Relaxed crystal structures

KTlCl2 (Fd-3m), relaxed in r2SCAN+rVV10:
{"group": "Fd-3m", "origin": 2, "cell": {"a": 12.605}, "sites": [["K", "16c", 0, 0, 0], ["Tl", "16d", 0.5, 0.5, 0.5], ["Cl", "32e", 0.2465, 0.2465, 0.2465]]}

K3YCl6 (Fm-3m), relaxed in r2SCAN+rVV10:
{"group": "Fm-3m", "cell": {"a": 10.995}, "sites": [["Y", "4a", 0, 0, 0], ["K", "4b", 0.5, 0.5, 0.5], ["K", "8c", 0.25, 0.25, 0.25], ["Cl", "24e", 0.237, 0, 0]]}

KH4Cl5 (I41/a), relaxed in r2SCAN+rVV10:
{"group": "I4_1/a", "origin": 2, "cell": {"a": 7.731, "c": 15.628}, "sites": [["K", "4b", 0, 0.25, 0.625], ["Cl", "4a", 0, 0.25, 0.125], ["Cl", "16f", 0.2241, 0.9706, 0.2371], ["H", "16f", 0.1303, 0.0852, 0.1917]]}

KH4Cl5 (I41/a), relaxed in r2SCAN:
{"group": "I4_1/a", "origin": 2, "cell": {"a": 7.843, "c": 15.961}, "sites": [["K", "4b", 0, 0.25, 0.625], ["Cl", "4a", 0, 0.25, 0.125], ["Cl", "16f", 0.2162, 0.9656, 0.2334], ["H", "16f", 0.1258, 0.0811, 0.1899]]}

KH4Cl5 (P4/nbm), relaxed in r2SCAN+rVV10:
{"group": "P4/nbm", "origin": 2, "cell": {"a": 7.759, "c": 7.747}, "sites": [["K", "2a", 0.25, 0.25, 0], ["Cl", "2d", 0.75, 0.25, 0.5], ["Cl", "8m", 0.0264, 0.9736, 0.2196], ["H", "8m", 0.1167, 0.8833, 0.3374]]}

KH4Cl5 (P4/nmm), relaxed in r2SCAN+rVV10:
{"group": "P4/nmm", "origin": 2, "cell": {"a": 7.822, "c": 7.793}, "sites": [["K", "2a", 0.75, 0.25, 0], ["Cl", "2c", 0.25, 0.25, 0.4507], ["Cl", "8j", 0.997, 0.997, 0.2303], ["H", "8j", 0.0986, 0.0986, 0.3248]]}

KH4Cl5 (I41md), relaxed in r2SCAN+rVV10:
{"group": "I4_1md", "cell": {"a": 7.844, "c": 15.375}, "sites": [["K", "4a", 0, 0, 0.5], ["Cl", "4a", 0, 0, 0.0361], ["Cl", "16c", 0.2718, 0.2575, 0.1327], ["H", "16c", 0.1613, 0.1555, 0.0909]]}

K2BeCl4 (Fd-3m), relaxed in r2SCAN+rVV10:
{"group": "Fd-3m", "origin": 2, "cell": {"a": 11.327}, "sites": [["Be", "8a", 0.125, 0.125, 0.125], ["K", "16d", 0.5, 0.5, 0.5], ["Cl", "32e", 0.2296, 0.2296, 0.2296]]}

KNa4Cl5 (I4/mmm), relaxed in r2SCAN+rVV10:
{"group": "I4/mmm", "cell": {"a": 4.078, "c": 28.463}, "sites": [["K", "2a", 0, 0, 0], ["Cl", "2b", 0, 0, 0.5], ["Cl", "4e", 0, 0, 0.1061], ["Na", "4e", 0, 0, 0.2022], ["Cl", "4e", 0, 0, 0.2987], ["Na", "4e", 0, 0, 0.3961]]}
